Relaxed structures from a DFT study of one He atom on free-standing monolayer 1H-MoS2 with one S vacancy in the upper face

They can include metastable forms, forms that only their symmetry keeps from distorting, and reference structures, such as a clean host or a free molecule. Many lattices were held, and may come from another functional. Learned potentials proposed many of the starting structures, and made any amorphous part.

A sheet (1 He, 27 Mo and 53 S atoms), relaxed in r2SCAN+rVV10:
81
Lattice="14.2902 8.2505 0 -14.2902 8.2505 0 0 0 17" pbc="T T F"
S 0 -0.001 4.838
S -1.602 2.732 4.898
S 1.603 2.732 4.898
S -9.526 5.5 4.94
S 0 5.501 4.94
S 9.527 5.5 4.94
S -11.123 8.272 4.898
S 11.123 8.272 4.898
S -1.564 13.746 4.898
S 1.565 13.746 4.898
S -4.766 2.752 4.951
S 4.766 2.751 4.951
S -6.351 5.502 4.959
S -3.178 5.496 4.954
S 3.179 5.496 4.954
S 6.351 5.502 4.959
S -1.589 8.249 4.959
S 1.59 8.249 4.959
S 4.764 8.25 4.965
S -7.941 8.255 4.954
S -4.763 8.25 4.965
S 7.941 8.255 4.954
S -6.349 10.999 4.959
S -3.17 11 4.954
S 0.001 10.997 4.951
S 3.171 11 4.954
S 6.35 10.999 4.959
Mo -1.535 0.886 6.415
Mo 1.535 0.886 6.415
Mo 0 14.728 6.415
Mo -3.166 3.648 6.5
Mo 0 3.629 6.462
Mo 3.166 3.648 6.5
Mo -6.35 3.666 6.516
Mo 6.351 3.666 6.516
Mo -11.147 6.435 6.462
Mo -7.948 6.421 6.51
Mo -4.761 6.412 6.52
Mo -1.586 6.406 6.51
Mo 1.587 6.406 6.51
Mo 4.762 6.412 6.52
Mo 7.949 6.421 6.51
Mo 11.148 6.436 6.463
Mo -9.547 9.167 6.5
Mo -6.356 9.168 6.52
Mo -3.172 9.171 6.52
Mo 0 9.168 6.516
Mo 3.173 9.171 6.52
Mo 6.357 9.167 6.52
Mo 9.548 9.168 6.5
Mo -4.754 11.923 6.51
Mo -1.576 11.934 6.5
Mo 1.577 11.934 6.5
Mo 4.755 11.923 6.51
S -1.538 2.667 8.02
S 1.538 2.666 8.019
S -9.565 5.522 8.048
S 0 5.455 8.048
S 9.566 5.522 8.048
S -11.212 8.249 8.019
S 11.212 8.249 8.02
S -1.54 13.835 8.02
S 1.541 13.835 8.019
S -4.75 2.742 8.067
S 4.75 2.742 8.067
S -6.359 5.501 8.074
S -3.164 5.478 8.07
S 3.165 5.478 8.07
S 6.36 5.501 8.074
S -1.584 8.242 8.074
S 1.585 8.242 8.074
S 4.764 8.25 8.079
S -7.963 8.252 8.07
S -4.763 8.25 8.079
S 7.964 8.252 8.07
S -6.346 11.007 8.074
S -3.162 11.021 8.07
S 0.001 11.016 8.067
S 3.162 11.02 8.07
S 6.346 11.007 8.074
He 0.504 1.043 12.162

A sheet (1 He, 27 Mo and 53 S atoms), relaxed in r2SCAN+rVV10:
81
Lattice="14.2902 8.2505 0 -14.2902 8.2505 0 0 0 17" pbc="T T F"
S 0 0 5.738
S -1.603 2.732 5.8
S 1.603 2.732 5.801
S -9.526 5.5 5.842
S 0 5.501 5.842
S 9.526 5.5 5.842
S -11.122 8.272 5.8
S 11.123 8.272 5.8
S -1.565 13.746 5.8
S 1.565 13.746 5.8
S -4.766 2.752 5.853
S 4.766 2.752 5.854
S -6.351 5.502 5.862
S -3.178 5.496 5.857
S 3.179 5.496 5.857
S 6.351 5.502 5.862
S -1.589 8.25 5.862
S 1.59 8.25 5.862
S -7.941 8.255 5.857
S -4.763 8.25 5.868
S 4.764 8.25 5.868
S 7.941 8.255 5.857
S -6.35 10.999 5.862
S -3.17 11 5.857
S 0 10.997 5.853
S 3.171 11 5.857
S 6.35 10.999 5.862
Mo -1.535 0.886 7.317
Mo 1.535 0.886 7.317
Mo 0 14.729 7.317
Mo -3.166 3.648 7.403
Mo 0 3.629 7.365
Mo 3.166 3.648 7.403
Mo -6.35 3.666 7.418
Mo 6.351 3.666 7.419
Mo -11.147 6.436 7.364
Mo -7.948 6.421 7.412
Mo -4.761 6.412 7.423
Mo -1.586 6.407 7.412
Mo 1.587 6.407 7.413
Mo 4.762 6.412 7.423
Mo 7.949 6.421 7.413
Mo 11.147 6.436 7.365
Mo -9.547 9.168 7.403
Mo -6.356 9.168 7.423
Mo -3.172 9.171 7.423
Mo 0 9.168 7.419
Mo 3.173 9.171 7.423
Mo 6.356 9.168 7.423
Mo 9.548 9.168 7.403
Mo -4.755 11.923 7.412
Mo -1.577 11.935 7.403
Mo 1.577 11.935 7.403
Mo 4.755 11.923 7.412
S -1.538 2.666 8.922
S 1.538 2.666 8.922
S -11.212 8.249 8.922
S 11.212 8.249 8.921
S -1.54 13.836 8.921
S 1.54 13.836 8.921
S -4.75 2.742 8.969
S 4.75 2.742 8.969
S -9.566 5.523 8.951
S -6.36 5.501 8.977
S -3.164 5.478 8.973
S 0 5.455 8.951
S 3.165 5.478 8.973
S 6.36 5.501 8.977
S 9.566 5.523 8.951
S -1.585 8.242 8.977
S 1.585 8.242 8.977
S -7.963 8.252 8.973
S -4.763 8.25 8.982
S 4.763 8.251 8.982
S 7.964 8.252 8.973
S -6.346 11.007 8.977
S -3.162 11.021 8.973
S 0 11.016 8.969
S 3.162 11.021 8.972
S 6.346 11.007 8.977
He 0.008 16.489 11.261

A sheet (1 He, 27 Mo and 53 S atoms), relaxed in r2SCAN+rVV10:
81
Lattice="14.2902 8.2505 0 -14.2902 8.2505 0 0 0 17" pbc="T T F"
He -12.425 7.239 5.188
S 0.001 0 8.576
S -1.601 2.731 8.635
S 1.603 2.731 8.635
S -11.123 8.273 8.634
S 11.125 8.273 8.635
S -1.564 13.748 8.635
S 1.565 13.748 8.634
S -4.765 2.752 8.685
S 4.766 2.752 8.685
S -9.527 5.501 8.674
S -6.351 5.503 8.692
S -3.178 5.495 8.688
S 0.001 5.499 8.675
S 3.179 5.496 8.688
S 6.352 5.503 8.692
S 9.529 5.502 8.675
S -1.589 8.25 8.692
S 1.59 8.25 8.692
S -7.941 8.256 8.687
S -4.762 8.251 8.698
S 4.765 8.251 8.698
S 7.943 8.256 8.688
S -6.349 11 8.692
S -3.17 11.001 8.688
S 0.001 10.998 8.685
S 3.171 11.001 8.688
S 6.351 11 8.692
Mo -1.534 0.887 10.153
Mo 1.536 0.887 10.153
Mo -3.165 3.649 10.236
Mo 0.001 3.628 10.199
Mo 3.167 3.649 10.235
Mo -6.35 3.667 10.249
Mo 6.351 3.667 10.249
Mo -11.147 6.437 10.198
Mo -7.948 6.422 10.243
Mo -1.586 6.407 10.243
Mo 1.587 6.407 10.243
Mo 7.949 6.422 10.244
Mo 11.149 6.437 10.199
Mo -9.547 9.168 10.235
Mo 0.001 9.168 10.249
Mo 9.548 9.168 10.236
Mo -4.755 11.924 10.244
Mo -1.576 11.935 10.236
Mo 1.577 11.935 10.235
Mo 4.756 11.924 10.243
Mo 0.001 14.728 10.153
Mo -4.76 6.413 10.253
Mo 4.762 6.413 10.254
Mo -6.355 9.168 10.253
Mo -3.172 9.171 10.254
Mo 3.173 9.172 10.253
Mo 6.357 9.168 10.254
S -4.75 2.744 11.801
S -1.538 2.668 11.756
S 1.54 2.669 11.756
S 4.752 2.743 11.801
S -9.564 5.523 11.782
S -6.359 5.502 11.807
S -3.164 5.48 11.804
S 0.001 5.457 11.782
S 3.166 5.48 11.804
S 6.36 5.502 11.807
S 9.565 5.522 11.783
S -11.209 8.249 11.756
S -1.584 8.243 11.807
S 1.586 8.243 11.807
S 11.211 8.25 11.757
S -7.962 8.252 11.803
S -4.763 8.251 11.812
S 4.764 8.251 11.812
S 7.963 8.252 11.804
S -6.345 11.007 11.807
S -3.162 11.021 11.804
S 0.001 11.015 11.801
S 3.164 11.021 11.804
S 6.347 11.008 11.807
S -1.541 13.834 11.757
S 1.542 13.834 11.756
